Relaxed point defects in Ca2MgAsN (P21/m)

Each is one defect in a periodic cell, named by the atoms that it adds and removes. Nearby atoms may have rearranged, and its site needn't be the most stable one. Unless it was free, the lattice is the bulk crystal's, which may come from another functional.

As in place of one Ca atom (As11Ca19Mg10N10, charge -1), loosely relaxed in r2SCAN:
50
Lattice="-4.8246 -3.9088 -7.5942 6.9671 -7.8176 0.2837 -2.1424 -7.8176 7.3106" pbc="T T T"
N -4.119 -5.148 -6.418
Mg -2.451 -8.778 -5.287
As -1.033 -10.809 -5.213
As -0.862 -6.796 -4.996
Mg -2.763 -4.667 -5.02
Ca -4.759 -6.925 -4.927
As 2.413 -9.829 -4.472
Ca 0.084 -12.553 -2.918
Ca 0.002 -8.931 -2.898
Ca -0.123 -4.887 -2.717
Mg -2.423 -10.801 -2.46
As -4.056 -8.833 -2.505
Mg -2.365 -6.906 -2.427
Mg -2.472 -2.922 -2.414
As 2.959 -12.762 -2.179
As 2.918 -8.726 -2.186
N -0.663 -10.807 -1.449
N -0.742 -2.965 -1.37
N -0.701 -6.855 -1.289
N -0.703 -14.712 -1.24
Ca -5.598 -10.918 -0.318
Ca 1.42 -14.604 -0.206
Ca 1.387 -10.798 -0.236
Ca 1.395 -6.853 -0.205
Ca 1.411 -2.971 -0.223
Ca -1.424 -12.756 0.13
Ca -1.386 -8.839 0.077
Ca -1.455 -4.932 0.157
Ca -1.433 -16.629 0.322
Ca 5.557 -8.786 0.591
N 0.716 -12.72 1.296
N 0.648 -8.917 1.251
N 0.634 -4.924 1.288
N 0.795 -16.417 1.38
Mg -4.345 -8.824 1.99
As -2.853 -10.822 2.178
Mg 2.342 -8.903 2.328
Mg 2.416 -12.705 2.407
As -2.878 -6.828 2.404
As 4.066 -10.779 2.623
Ca 0.021 -10.776 2.678
Ca 0.11 -6.886 2.678
Ca 0.025 -14.548 2.751
Ca -2.207 -8.84 4.68
As 0.77 -12.7 5.02
Ca 4.814 -12.724 5.003
As 0.754 -8.838 5.023
Mg 2.469 -14.613 5.24
Mg 2.471 -10.754 5.191
N 4.128 -14.647 6.399

As in place of one Ca atom (As11Ca19Mg10N10, charge -3), loosely relaxed in r2SCAN:
50
Lattice="-4.8246 -3.9088 -7.5942 6.9671 -7.8176 0.2837 -2.1424 -7.8176 7.3106" pbc="T T T"
N -4.154 -5.277 -6.381
Mg -2.458 -8.769 -5.254
As -1.13 -10.813 -4.957
As -0.797 -6.847 -5.014
Mg -2.96 -4.461 -5.021
Ca -4.792 -6.944 -4.942
As 2.429 -9.76 -4.774
Ca -0.033 -12.67 -2.873
Ca 0.208 -8.97 -2.839
Ca -0.155 -4.869 -2.847
Mg -2.404 -10.796 -2.489
As -4.078 -8.83 -2.539
Mg -2.337 -6.93 -2.517
As 2.936 -12.749 -2.255
Mg 4.424 -10.695 -1.973
N -0.698 -3.089 -1.452
N -0.687 -10.831 -1.403
N -0.726 -14.634 -1.332
N -0.705 -6.878 -1.345
As 3.067 -8.782 -1.15
Ca -5.56 -10.776 -0.37
Ca 1.438 -14.589 -0.315
Ca 1.318 -10.954 -0.23
Ca 1.326 -6.701 -0.239
Ca 1.381 -2.977 -0.229
Ca -1.476 -12.752 0.146
Ca -1.381 -8.852 0.078
Ca -1.429 -4.924 0.128
Ca -1.378 -16.608 0.337
Ca 5.604 -8.514 0.765
N 0.921 -16.303 1.104
N 0.728 -12.766 1.277
N 0.572 -8.911 1.322
N 0.649 -4.94 1.278
Mg 2.554 -8.887 1.629
Mg -4.353 -8.833 1.947
As -2.835 -10.826 2.111
Mg 2.421 -12.76 2.399
As -2.867 -6.874 2.442
As 4.016 -10.8 2.606
Ca 0.087 -14.625 2.664
Ca 0.094 -10.697 2.717
Ca 0.202 -7.013 2.725
Ca -2.256 -8.87 4.743
As 0.77 -12.766 4.946
Ca 4.761 -12.732 4.969
Mg 2.406 -10.74 5.162
As 0.679 -8.83 5.197
Mg 2.394 -14.695 5.418
N 4.144 -14.571 6.426

As in place of one Ca atom (As11Ca19Mg10N10, charge -5), loosely relaxed in r2SCAN:
50
Lattice="-4.8246 -3.9088 -7.5942 6.9671 -7.8176 0.2837 -2.1424 -7.8176 7.3106" pbc="T T T"
N -4.105 -4.78 -6.547
Mg -2.455 -4.731 -5.373
Mg -2.41 -8.841 -5.309
As -0.919 -10.869 -5.249
As -0.979 -6.811 -5.238
Ca -4.638 -6.824 -4.966
Ca 2.088 -10.724 -4.692
As -3.717 -4.87 -3.11
Ca -0.285 -4.598 -2.798
Mg -2.161 -6.906 -2.711
Mg -2.307 -10.829 -2.6
As -3.951 -8.769 -2.531
As 3.165 -8.685 -2.471
Ca 0.274 -12.739 -2.325
Mg 4.198 -10.768 -1.517
N -0.786 -6.533 -1.313
N -0.779 -2.831 -1.312
N -0.73 -14.653 -1.175
N -0.901 -11.025 -1.234
Ca 0.915 -9.733 -1.042
Ca -5.544 -10.713 -0.567
Ca 1.301 -6.569 -0.32
Ca 1.397 -2.818 -0.291
Ca -1.661 -8.51 0
Ca -1.484 -16.572 0.144
Ca 1.264 -14.585 0.16
Ca -1.555 -12.797 0.257
As 2.528 -11.502 0.308
Ca -1.54 -4.803 0.3
Ca 5.57 -8.714 0.431
N 0.565 -8.551 1.004
N 0.617 -16.663 1.305
N 0.677 -4.855 1.269
N 0.257 -13.123 1.742
Mg 2.476 -9.115 1.721
As -2.892 -10.611 1.996
Ca 0.027 -10.755 2.123
As -2.939 -6.777 2.319
Mg 2.295 -16.568 2.445
Mg 2.177 -12.723 2.499
Ca 0.12 -6.904 2.62
Ca -0.382 -14.829 2.996
As 4.357 -10.582 3.008
Ca -2.368 -8.831 4.522
As 0.62 -8.805 4.848
Ca 4.889 -12.614 4.953
As 0.774 -12.568 5.119
Mg 2.517 -10.603 5.084
Mg 2.456 -14.484 5.152
N 4.121 -14.559 6.263

As in place of one Ca atom (As11Ca19Mg10N10, charge -2, atomic moments summing to 0.5 μB), loosely relaxed in r2SCAN:
50
Lattice="-4.8246 -3.9088 -7.5942 6.9671 -7.8176 0.2837 -2.1424 -7.8176 7.3106" pbc="T T T"
N -4.135 -5.215 -6.435
Mg -2.452 -8.782 -5.247
As -1.038 -10.804 -5.086
As -0.845 -6.795 -5.007
Mg -2.815 -4.641 -5.04
Ca -4.771 -6.937 -4.949
As 2.325 -9.826 -4.769
Ca 0.059 -12.609 -2.86
Ca 0.114 -8.947 -2.871
Ca -0.13 -4.886 -2.752
Mg -2.392 -10.795 -2.488
As -4.06 -8.84 -2.534
Mg -2.348 -6.928 -2.467
Mg -2.497 -2.919 -2.379
As 2.963 -12.777 -2.225
As 2.994 -8.724 -1.851
N -0.661 -10.812 -1.411
N -0.729 -3.01 -1.397
N -0.697 -14.659 -1.29
N -0.688 -6.877 -1.321
Ca -5.6 -10.889 -0.315
Ca 1.443 -14.586 -0.233
Ca 1.403 -10.801 -0.211
Ca 1.393 -6.855 -0.189
Ca 1.401 -2.99 -0.241
Ca -1.424 -12.743 0.144
Ca -1.388 -8.841 0.075
Ca -1.429 -4.947 0.137
Ca -1.419 -16.588 0.318
Ca 5.533 -8.723 0.62
N 0.86 -16.327 1.238
N 0.713 -12.72 1.302
N 0.618 -8.915 1.29
N 0.654 -4.947 1.284
Mg -4.383 -8.827 2.019
As -2.867 -10.823 2.172
Mg 2.358 -8.899 2.286
Mg 2.405 -12.722 2.422
As -2.871 -6.836 2.385
As 4.055 -10.788 2.605
Ca 0.013 -10.766 2.694
Ca 0.105 -6.904 2.692
Ca 0.06 -14.609 2.758
Ca -2.253 -8.83 4.7
As 0.78 -12.694 4.983
Ca 4.803 -12.726 4.987
As 0.725 -8.828 5.051
Mg 2.454 -10.732 5.174
Mg 2.43 -14.617 5.346
N 4.148 -14.605 6.399

As in place of one Ca atom (As11Ca19Mg10N10, charge -4, atomic moments summing to 0.5 μB), relaxed in r2SCAN:
50
Lattice="-4.8246 -3.9088 -7.5942 6.9671 -7.8176 0.2837 -2.1424 -7.8176 7.3106" pbc="T T T"
N -4.13 -4.79 -6.463
Mg -2.513 -4.722 -5.25
Mg -2.401 -8.835 -5.249
As -1.005 -6.768 -5.178
As -0.858 -10.832 -5.134
Ca -4.643 -6.836 -4.928
Ca 2.081 -10.684 -4.662
Ca -0.168 -4.639 -2.793
Ca 0.003 -12.708 -2.563
As 2.972 -12.698 -2.612
Mg -2.229 -6.838 -2.646
Mg -2.33 -10.742 -2.521
As -3.982 -8.758 -2.503
As 3.131 -8.713 -2.543
Mg 4.285 -10.766 -1.622
N -0.798 -14.695 -1.256
N -0.797 -6.49 -1.308
N -0.721 -2.848 -1.336
N -0.876 -11 -1.194
Ca 1.046 -9.859 -0.961
Ca -5.578 -10.737 -0.535
Ca 1.297 -6.605 -0.336
Ca 1.42 -2.818 -0.248
Ca 1.262 -14.62 -0.049
Ca -1.612 -8.534 -0.021
Ca -1.501 -16.608 0.125
Ca -1.561 -12.807 0.207
Ca -1.458 -4.816 0.266
Ca 5.525 -8.769 0.462
As 2.969 -11.093 0.628
N 0.555 -8.531 1.014
N 0.609 -16.648 1.245
N 0.714 -4.853 1.281
N 0.359 -13.099 1.551
As -2.914 -10.647 2.026
Mg 2.382 -8.893 1.957
Ca 0.042 -10.774 2.108
As -2.928 -6.792 2.288
Mg 2.305 -16.561 2.376
Mg 2.203 -12.793 2.392
Ca 0.068 -6.845 2.608
Ca -0.311 -14.822 2.85
As 4.326 -10.714 2.975
Ca -2.34 -8.851 4.51
As 0.694 -8.804 4.782
Ca 4.854 -12.689 4.944
As 0.72 -12.635 5.031
Mg 2.437 -14.538 5.127
Mg 2.425 -10.717 5.078
N 4.089 -14.607 6.266

As in place of one Mg atom (As11Ca20Mg9N10, charge +3), loosely relaxed in r2SCAN:
50
Lattice="-4.8246 -3.9088 -7.5942 6.9671 -7.8176 0.2837 -2.1424 -7.8176 7.3106" pbc="T T T"
N -4.16 -4.933 -6.341
Mg -2.404 -4.992 -5.356
Mg -2.399 -8.779 -5.292
As -0.768 -10.74 -4.999
Ca -4.789 -6.882 -4.965
As -0.733 -6.858 -5.025
Ca 2.253 -10.765 -4.688
Ca -0.066 -12.692 -2.708
Ca 0.011 -8.891 -2.704
Ca -0.052 -5.063 -2.721
As -4.091 -8.741 -2.566
Mg -2.319 -6.951 -2.457
As -2.292 -2.949 -2.508
Mg -2.419 -10.729 -2.362
As 3.142 -12.655 -2.21
As 3.132 -8.889 -2.192
N -0.917 -2.944 -1.352
N -0.692 -14.633 -1.304
N -0.702 -10.745 -1.277
N -0.648 -6.905 -1.325
Ca -5.57 -10.735 -0.537
Ca 1.376 -2.947 -0.264
Ca 1.412 -14.686 -0.182
Ca 1.404 -10.761 -0.112
Ca 1.422 -6.818 -0.149
Ca -1.421 -16.599 0.216
Ca -1.383 -12.758 0.168
Ca -1.362 -8.746 0.174
Ca -1.499 -4.976 0.209
Ca 5.448 -8.706 0.511
N 0.685 -4.855 1.234
N 0.709 -16.612 1.314
N 0.698 -12.701 1.311
N 0.694 -8.799 1.332
Mg 2.445 -16.555 2.298
As -2.898 -6.838 2.282
Mg 2.422 -12.692 2.363
Mg 2.414 -8.792 2.398
As -3.066 -10.774 2.546
As 4.047 -10.744 2.568
Ca 0.089 -14.631 2.665
Ca 0.083 -6.829 2.71
Ca 0.062 -10.731 2.752
Ca -2.215 -8.626 4.6
Ca 4.768 -12.643 4.89
As 0.713 -12.74 5.051
As 0.734 -8.784 5.078
Mg 2.441 -14.571 5.209
Mg 2.4 -10.747 5.229
N 4.117 -14.629 6.3

As in place of one Mg atom (As11Ca20Mg9N10, charge +1), relaxed in r2SCAN:
50
Lattice="-4.8246 -3.9088 -7.5942 6.9671 -7.8176 0.2837 -2.1424 -7.8176 7.3106" pbc="T T T"
N -4.129 -4.905 -6.299
Mg -2.304 -4.893 -5.42
Mg -2.407 -8.796 -5.263
As -0.734 -10.736 -5.024
As -0.745 -6.866 -5.019
Ca -4.739 -6.835 -4.913
Ca 2.301 -10.765 -4.583
Ca -0.127 -4.962 -2.797
Ca -0.055 -12.695 -2.7
Ca -0.036 -8.843 -2.711
As -4.08 -8.775 -2.584
Mg -2.388 -6.895 -2.406
As -2.38 -2.906 -2.433
Mg -2.432 -10.757 -2.326
As 2.97 -12.704 -2.081
As 2.938 -8.785 -2.011
N -0.649 -10.755 -1.358
N -0.705 -14.676 -1.296
N -0.693 -6.821 -1.327
N -0.952 -2.929 -1.251
Ca -5.56 -10.776 -0.525
Ca 1.414 -14.664 -0.178
Ca 1.43 -10.761 -0.176
Ca 1.384 -6.807 -0.181
Ca 1.338 -2.956 -0.24
Ca -1.388 -16.611 0.242
Ca -1.346 -12.73 0.198
Ca -1.353 -8.796 0.184
Ca -1.503 -4.942 0.208
Ca 5.473 -8.723 0.523
N 0.735 -12.743 1.318
N 0.715 -8.766 1.329
N 0.681 -4.841 1.265
N 0.729 -16.652 1.354
Mg -4.424 -8.859 1.931
As -2.759 -10.782 1.992
As -2.924 -6.845 2.297
Mg 2.437 -12.691 2.38
Mg 2.445 -8.776 2.355
As 4.065 -10.74 2.594
Ca 0.145 -14.684 2.715
Ca 0.083 -10.74 2.697
Ca 0.071 -6.846 2.708
Ca -2.287 -8.719 4.535
Ca 4.754 -12.679 4.898
As 0.698 -12.709 5.035
As 0.696 -8.799 5.064
Mg 2.388 -14.599 5.265
Mg 2.38 -10.747 5.255
N 4.115 -14.664 6.291

As in place of one Mg atom (As11Ca20Mg9N10, charge +2, atomic moments summing to 0.6 μB), relaxed in r2SCAN:
50
Lattice="-4.8246 -3.9088 -7.5942 6.9671 -7.8176 0.2837 -2.1424 -7.8176 7.3106" pbc="T T T"
N -4.135 -4.917 -6.313
Mg -2.332 -4.925 -5.396
Mg -2.402 -8.792 -5.277
As -0.749 -10.741 -5.014
As -0.745 -6.87 -5.013
Ca -4.755 -6.855 -4.934
Ca 2.275 -10.763 -4.636
Ca -0.103 -5.002 -2.772
Ca -0.069 -12.695 -2.696
Ca -0.027 -8.863 -2.705
As -4.088 -8.759 -2.576
Mg -2.362 -6.921 -2.419
As -2.378 -2.933 -2.445
Mg -2.427 -10.744 -2.343
As 3.034 -12.679 -2.131
As 3.022 -8.836 -2.096
N -0.7 -14.657 -1.296
N -0.678 -10.751 -1.31
N -0.674 -6.86 -1.325
N -0.952 -2.939 -1.312
Ca -5.562 -10.757 -0.534
Ca 1.356 -2.954 -0.252
Ca 1.412 -14.675 -0.179
Ca 1.4 -6.81 -0.175
Ca 1.417 -10.76 -0.139
Ca -1.405 -16.601 0.231
Ca -1.374 -12.726 0.201
Ca -1.371 -8.79 0.193
Ca -1.499 -4.966 0.211
Ca 5.472 -8.712 0.521
N 0.719 -16.634 1.336
N 0.723 -12.724 1.31
N 0.713 -8.776 1.317
N 0.682 -4.85 1.251
Mg -4.464 -8.811 1.965
As -2.842 -10.771 2.2
As -2.911 -6.837 2.295
Mg 2.439 -12.69 2.362
Mg 2.436 -8.784 2.367
As 4.069 -10.741 2.579
Ca 0.123 -14.659 2.692
Ca 0.094 -10.733 2.723
Ca 0.076 -6.837 2.714
Ca -2.259 -8.685 4.559
Ca 4.763 -12.662 4.893
As 0.701 -12.728 5.042
As 0.712 -8.792 5.065
Mg 2.414 -14.584 5.239
Mg 2.385 -10.748 5.256
N 4.116 -14.651 6.294

Ca in place of one N atom (As10Ca21Mg10N9, charge +1), relaxed in r2SCAN:
50
Lattice="-4.8246 -3.9088 -7.5942 6.9671 -7.8176 0.2837 -2.1424 -7.8176 7.3106" pbc="T T T"
N -4.093 -4.75 -6.039
Mg -2.491 -8.915 -5.338
As -0.853 -10.83 -5.089
Ca -4.761 -6.943 -5.102
As -0.957 -6.852 -5.113
Ca 2.132 -10.543 -4.672
Mg -2.749 -4.695 -4.412
Ca -0.042 -12.761 -2.869
Ca -0.116 -5.287 -2.863
As -4.168 -8.9 -2.812
Ca -0.134 -8.936 -2.805
Mg -2.52 -10.955 -2.462
As 2.999 -8.901 -2.355
Mg -2.532 -7.057 -2.365
As 2.927 -12.789 -2.004
N -0.779 -14.613 -1.422
N -0.755 -10.863 -1.422
N -0.757 -7.104 -1.399
Mg 4.571 -10.813 -1.339
Ca -5.725 -10.357 -0.749
Ca 1.142 -3.374 -0.467
Ca 1.398 -14.659 -0.264
Ca 1.416 -10.772 -0.255
Ca 1.407 -7.05 -0.251
Ca -1.543 -16.431 0.096
Ca -1.184 -12.697 0.118
Ca -1.415 -9.017 0.145
Ca -1.501 -5.411 0.208
Ca -4.182 -12.734 0.353
Ca 5.649 -8.416 0.594
N 0.65 -5.077 1.144
N 0.648 -16.538 1.217
N 0.753 -12.707 1.264
N 0.703 -8.926 1.273
As 4.384 -10.785 1.51
Mg 2.527 -12.454 2.199
As -2.932 -10.846 2.179
As -3.044 -6.835 2.222
Mg 2.398 -16.68 2.259
Mg 2.527 -9.128 2.267
Ca 0.21 -14.598 2.665
Ca 0.078 -7.059 2.663
Ca 0.026 -10.781 2.767
Ca -2.489 -8.633 4.438
Ca 4.558 -12.599 4.691
As 0.596 -12.723 5.066
Mg 2.247 -10.596 5.102
As 0.281 -8.812 5.216
Mg 2.227 -14.589 5.269
N 3.987 -14.477 6.206

Ca in place of one N atom (As10Ca21Mg10N9, charge +3), relaxed in r2SCAN:
50
Lattice="-4.8246 -3.9088 -7.5942 6.9671 -7.8176 0.2837 -2.1424 -7.8176 7.3106" pbc="T T T"
N -4.23 -4.971 -6.364
Mg -2.529 -8.767 -5.286
Mg -2.529 -4.969 -5.228
As -0.772 -6.888 -5.091
As -0.841 -10.709 -4.98
Ca -4.92 -6.858 -4.848
Ca 2.232 -10.732 -4.521
Ca -0.159 -5.15 -2.849
Ca -0.14 -8.802 -2.707
Ca -0.152 -12.6 -2.649
As -4.212 -8.829 -2.595
Mg -2.517 -10.725 -2.357
As 2.845 -12.713 -2.304
As 2.867 -8.793 -2.255
Mg -2.595 -6.908 -2.314
Mg -2.412 -2.95 -2.307
N -1.013 -14.662 -1.377
N -0.786 -10.706 -1.285
N -0.829 -6.874 -1.333
Ca -3.178 -14.624 -0.605
Ca -5.578 -10.818 -0.489
Ca 1.245 -14.663 -0.282
Ca 1.42 -10.679 -0.23
Ca 1.313 -6.84 -0.25
Ca 0.844 -2.972 -0.241
Ca -1.478 -8.801 0.204
Ca -1.62 -5.154 0.242
Ca -1.36 -16.822 0.325
Ca -1.385 -12.418 0.307
Ca 5.363 -8.574 0.58
N 0.651 -12.715 1.242
N 0.563 -4.847 1.226
N 0.69 -16.654 1.289
N 0.627 -8.756 1.271
Mg 2.39 -12.731 2.195
Mg 2.413 -16.63 2.317
Mg 2.37 -8.729 2.254
As -2.97 -6.838 2.282
As -3.01 -10.803 2.417
As 3.98 -10.737 2.374
Ca 0.082 -14.678 2.675
Ca -0.006 -10.7 2.703
Ca 0.026 -6.846 2.691
Mg 2.569 -10.748 4.528
Ca -2.314 -8.584 4.501
Ca 4.651 -12.785 4.92
As 0.657 -12.612 5.023
As 0.714 -8.838 4.998
Mg 2.245 -14.608 5.299
N 4.016 -14.658 6.309

Ca in place of one N atom (As10Ca21Mg10N9, charge +2, atomic moments summing to 0.3 μB), relaxed in r2SCAN:
50
Lattice="-4.8246 -3.9088 -7.5942 6.9671 -7.8176 0.2837 -2.1424 -7.8176 7.3106" pbc="T T T"
N -4.087 -4.76 -6.072
Mg -2.492 -8.9 -5.327
As -0.856 -10.813 -5.069
Ca -4.76 -6.942 -5.098
As -0.958 -6.843 -5.134
Ca 2.135 -10.561 -4.664
Mg -2.759 -4.727 -4.429
Ca -0.042 -12.761 -2.871
Ca -0.126 -5.25 -2.876
As -4.177 -8.882 -2.801
Ca -0.126 -8.914 -2.795
Mg -2.5 -10.894 -2.466
Mg -2.532 -7.043 -2.354
As 2.967 -8.889 -2.345
As 2.935 -12.773 -1.998
N -0.78 -14.628 -1.452
N -0.754 -10.847 -1.408
Mg 4.552 -10.788 -1.381
N -0.75 -7.063 -1.4
Ca -5.731 -10.368 -0.734
Ca 1.217 -3.386 -0.451
Ca 1.389 -14.683 -0.284
Ca 1.405 -10.775 -0.263
Ca 1.399 -7.028 -0.27
Ca -1.545 -16.469 0.097
Ca -1.191 -12.703 0.101
Ca -1.429 -8.994 0.156
Ca -1.508 -5.367 0.206
Ca -4.161 -12.694 0.349
Ca 5.623 -8.456 0.602
N 0.66 -5.049 1.127
N 0.642 -16.552 1.22
N 0.733 -12.733 1.244
N 0.693 -8.914 1.265
As 4.291 -10.8 1.761
Mg 2.504 -12.599 2.155
As -2.936 -10.85 2.236
Mg 2.502 -9.024 2.21
As -3.001 -6.879 2.22
Mg 2.389 -16.68 2.286
Ca 0.148 -14.629 2.645
Ca 0.068 -7.032 2.649
Ca 0.03 -10.788 2.721
Ca -2.438 -8.648 4.46
Ca 4.571 -12.62 4.678
As 0.654 -12.712 4.991
Mg 2.247 -14.62 5.244
Mg 2.235 -10.622 5.186
As 0.38 -8.797 5.172
N 3.987 -14.516 6.225

Ca in place of one N atom (As10Ca21Mg10N9, charge +4, atomic moments summing to 0.3 μB), relaxed in r2SCAN:
50
Lattice="-4.8246 -3.9088 -7.5942 6.9671 -7.8176 0.2837 -2.1424 -7.8176 7.3106" pbc="T T T"
N -4.251 -4.969 -6.362
Mg -2.54 -8.758 -5.275
Mg -2.547 -4.983 -5.216
As -0.77 -6.888 -5.113
As -0.849 -10.701 -4.964
Ca -4.947 -6.865 -4.845
Ca 2.2 -10.738 -4.552
Ca -0.132 -5.21 -2.859
Ca -0.135 -8.819 -2.692
Ca -0.146 -12.589 -2.625
As -4.214 -8.832 -2.603
Mg -2.505 -2.949 -2.514
As 2.859 -12.728 -2.287
Mg -2.52 -10.727 -2.348
Mg -2.591 -6.927 -2.316
As 2.881 -8.782 -2.228
N -0.986 -14.666 -1.413
N -0.797 -10.704 -1.261
N -0.826 -6.874 -1.331
Ca -3.131 -14.648 -0.629
Ca -5.584 -10.813 -0.499
Ca 1.253 -14.671 -0.285
Ca 1.422 -10.684 -0.208
Ca 1.32 -6.828 -0.237
Ca 0.904 -2.957 -0.208
Ca -1.466 -8.792 0.208
Ca -1.355 -16.819 0.327
Ca -1.394 -12.414 0.327
Ca -1.631 -5.186 0.257
Ca 5.336 -8.535 0.594
N 0.645 -12.719 1.24
N 0.556 -4.829 1.214
N 0.695 -16.671 1.291
N 0.624 -8.749 1.283
Mg 2.385 -12.732 2.19
Mg 2.377 -8.724 2.242
Mg 2.408 -16.633 2.331
As 3.981 -10.738 2.32
As -2.972 -6.842 2.279
As -3.022 -10.81 2.559
Ca 0.091 -14.677 2.663
Ca -0.002 -10.692 2.719
Ca 0.037 -6.85 2.7
Mg 2.587 -10.736 4.497
Ca -2.293 -8.531 4.498
Ca 4.655 -12.773 4.917
As 0.661 -12.607 5.009
As 0.709 -8.848 5.027
Mg 2.25 -14.59 5.291
N 4.012 -14.66 6.314

Ca in place of one As atom (As9Ca21Mg10N10, charge +1, atomic moments summing to 0.6 μB), loosely relaxed in r2SCAN:
50
Lattice="-4.8246 -3.9088 -7.5942 6.9671 -7.8176 0.2837 -2.1424 -7.8176 7.3106" pbc="T T T"
N -4.218 -4.887 -6.273
Mg -2.477 -8.706 -5.166
Mg -2.485 -4.605 -5.226
As -0.831 -6.634 -5.062
As -0.812 -10.683 -5.016
Ca -4.807 -6.747 -4.872
Ca 2.082 -10.766 -4.559
Ca -0.174 -8.679 -2.795
Ca 0.018 -4.715 -2.763
Ca -0.219 -12.699 -2.71
As -3.987 -8.702 -2.67
Mg -2.427 -6.614 -2.499
As 2.698 -12.682 -2.17
As 2.731 -8.796 -2.195
Mg 4.435 -10.745 -2.104
Mg -2.614 -10.713 -2.006
N -0.677 -6.641 -1.435
N -0.656 -14.792 -1.347
N -0.767 -2.901 -1.328
N -0.941 -10.73 -0.927
Ca -5.643 -10.805 -0.467
Ca 1.464 -14.868 -0.246
Ca 1.302 -10.736 -0.195
Ca 1.486 -6.662 -0.242
Ca 1.435 -2.872 -0.137
Ca -1.261 -8.274 0.006
Ca -1.278 -13.149 0.134
Ca -1.359 -4.757 0.148
Ca -1.452 -16.736 0.153
Ca 5.516 -8.801 0.448
N 0.595 -16.65 1.325
N 0.712 -12.797 1.343
Ca -2.011 -10.589 1.276
N 0.646 -8.785 1.333
N 0.696 -4.842 1.273
Mg 2.558 -12.912 2.137
Mg 2.453 -8.737 2.247
As -2.902 -7.148 2.225
Mg 2.29 -16.904 2.412
As 3.961 -10.811 2.564
Ca 0.086 -14.695 2.748
Ca 0.133 -6.884 2.761
Ca 0.535 -10.87 2.875
Ca -2.144 -8.903 4.616
Ca 4.748 -12.804 4.845
As 0.834 -12.767 5.137
As 0.836 -8.855 5.097
Mg 2.384 -14.786 5.198
Mg 2.439 -10.852 5.247
N 4.111 -14.737 6.227

Ca in place of one As atom (As9Ca21Mg10N10, charge +3), loosely relaxed in r2SCAN:
50
Lattice="-4.8246 -3.9088 -7.5942 6.9671 -7.8176 0.2837 -2.1424 -7.8176 7.3106" pbc="T T T"
N -4.149 -4.858 -6.237
Mg -2.349 -8.669 -5.25
As -0.797 -10.714 -5.081
Mg -2.442 -4.681 -5.116
As -0.747 -6.662 -4.96
Ca -4.702 -6.803 -4.821
Ca 2.109 -10.744 -4.47
Mg -2.147 -10.768 -2.902
Ca -0.042 -12.86 -2.614
Ca -0.074 -8.615 -2.643
Ca -0.051 -4.86 -2.593
As -3.934 -8.842 -2.462
Mg -2.428 -6.76 -2.271
As 2.862 -12.707 -2.203
As 2.841 -8.811 -2.187
Mg 4.444 -10.75 -1.895
N -0.656 -14.765 -1.265
N -0.708 -2.892 -1.313
N -0.916 -10.832 -1.212
N -0.666 -6.754 -1.242
Ca -5.905 -10.762 -0.384
Ca -3.014 -10.818 -0.393
Ca 1.312 -10.779 -0.191
Ca 1.43 -2.848 -0.165
Ca 1.534 -14.814 -0.123
Ca 1.514 -6.725 -0.145
Ca -1.458 -16.611 0.24
Ca -1.211 -13.072 0.276
Ca -1.272 -8.454 0.275
Ca -1.373 -4.815 0.296
Ca 5.488 -8.831 0.562
N 0.687 -16.666 1.372
N 0.75 -12.737 1.359
N 0.698 -8.818 1.362
N 0.729 -4.827 1.362
Mg -4.555 -9.04 2.181
Mg 2.464 -8.858 2.298
As -2.936 -6.999 2.305
Mg 2.487 -12.734 2.36
As 4.104 -10.778 2.642
Ca 0.093 -10.771 2.738
Ca 0.172 -14.693 2.795
Ca 0.129 -6.808 2.767
Ca -2.249 -8.74 4.699
Ca 4.757 -12.764 4.916
As 0.748 -12.673 5.069
As 0.818 -8.757 5.08
Mg 2.313 -14.665 5.277
Mg 2.422 -10.787 5.256
N 4.01 -14.671 6.315

Ca in place of one As atom (As9Ca21Mg10N10, charge +5), relaxed in r2SCAN:
50
Lattice="-4.8246 -3.9088 -7.5942 6.9671 -7.8176 0.2837 -2.1424 -7.8176 7.3106" pbc="T T T"
N -3.793 -4.453 -6.3
Mg -2.362 -8.695 -5.222
As -0.803 -6.452 -5.144
As -0.77 -10.654 -5.001
Ca -4.835 -7.119 -4.81
Ca 2.142 -10.542 -4.612
Mg -2.843 -4.963 -4.595
Ca -0.018 -12.732 -2.812
Ca -0.067 -8.757 -2.679
As -4.037 -8.827 -2.558
Ca -0.081 -4.957 -2.59
Mg -2.353 -10.754 -2.428
As 2.936 -8.785 -2.344
Mg -2.481 -6.879 -2.157
As 2.896 -12.699 -2.127
Mg 4.446 -10.697 -1.697
N -0.622 -14.666 -1.363
N -0.63 -2.913 -1.394
N -0.672 -6.865 -1.282
N -0.738 -10.771 -1.215
Ca -5.767 -10.304 -0.545
Ca 1.405 -3.145 -0.288
Ca 1.511 -14.713 -0.185
Ca 1.458 -10.709 -0.176
Ca 1.48 -6.85 -0.179
Ca -0.982 -12.821 0.077
Ca -1.507 -16.456 0.2
Ca -3.822 -12.282 0.205
Ca -1.298 -8.754 0.184
Ca -1.392 -4.993 0.273
Ca 5.707 -8.644 0.621
N 0.842 -12.703 1.34
N 0.782 -8.815 1.296
N 0.74 -4.863 1.311
N 0.654 -16.469 1.355
Mg 2.564 -12.801 2.324
Mg 2.538 -8.786 2.264
As -2.782 -7.056 2.263
As 4.122 -10.776 2.453
Mg 2.233 -16.435 2.588
Ca 0.025 -14.491 2.747
Ca 0.263 -10.754 2.746
Ca 0.18 -6.905 2.727
Ca -2.187 -8.67 4.77
Ca 4.674 -12.719 4.85
As 0.77 -8.797 5.01
As 0.788 -12.663 5.058
Mg 2.438 -10.715 5.241
Mg 2.31 -14.633 5.385
N 4.038 -14.579 6.365
